Relaxed crystal structures

KHI2 (I4/mcm), relaxed in r2SCAN+rVV10:
{"group": "I4/mcm", "cell": {"a": 7.964, "c": 8.39}, "sites": [["K", "4a", 0, 0, 0.25], ["H", "4d", 0, 0.5, 0], ["I", "8h", 0.1695, 0.6695, 0]]}

LaBN2 (I4/mcm), relaxed in r2SCAN+rVV10:
{"group": "I4/mcm", "cell": {"a": 5.699, "c": 6.572}, "sites": [["La", "4a", 0, 0, 0.25], ["B", "4d", 0, 0.5, 0], ["N", "8h", 0.1664, 0.6664, 0]]}

RbBrF2 (I4/mcm), relaxed in r2SCAN+rVV10:
{"group": "I4/mcm", "cell": {"a": 6.876, "c": 7.351}, "sites": [["Rb", "4a", 0, 0, 0.25], ["Br", "4d", 0, 0.5, 0], ["F", "8h", 0.203, 0.703, 0]]}

CsBr3 (I4/mcm), relaxed in r2SCAN+rVV10:
{"group": "I4/mcm", "cell": {"a": 8.436, "c": 8.757}, "sites": [["Cs", "4a", 0, 0, 0.25], ["Br", "4d", 0, 0.5, 0], ["Br", "8h", 0.2152, 0.7152, 0]]}

BaBeO2 (I4/mcm), relaxed in r2SCAN+rVV10:
{"group": "I4/mcm", "cell": {"a": 5.964, "c": 6.952}, "sites": [["Ba", "4a", 0, 0, 0.25], ["Be", "4d", 0, 0.5, 0], ["O", "8h", 0.1709, 0.6709, 0]]}

LiLaO2 (P4/mmm), relaxed in r2SCAN+rVV10:
{"group": "P4/mmm", "cell": {"a": 3.974, "c": 3.238}, "sites": [["Li", "1a", 0, 0, 0], ["La", "1d", 0.5, 0.5, 0.5], ["O", "2f", 0, 0.5, 0]]}

LaO2H (I4/mcm), relaxed in r2SCAN+rVV10:
{"group": "I4/mcm", "cell": {"a": 5.344, "c": 6.38}, "sites": [["La", "4a", 0, 0, 0.25], ["H", "4d", 0, 0.5, 0], ["O", "8h", 0.1628, 0.6628, 0]]}

KClF2 (I4/mcm), relaxed in r2SCAN+rVV10:
{"group": "I4/mcm", "cell": {"a": 6.532, "c": 6.899}, "sites": [["K", "4a", 0, 0, 0.25], ["Cl", "4d", 0, 0.5, 0], ["F", "8h", 0.2024, 0.7024, 0]]}
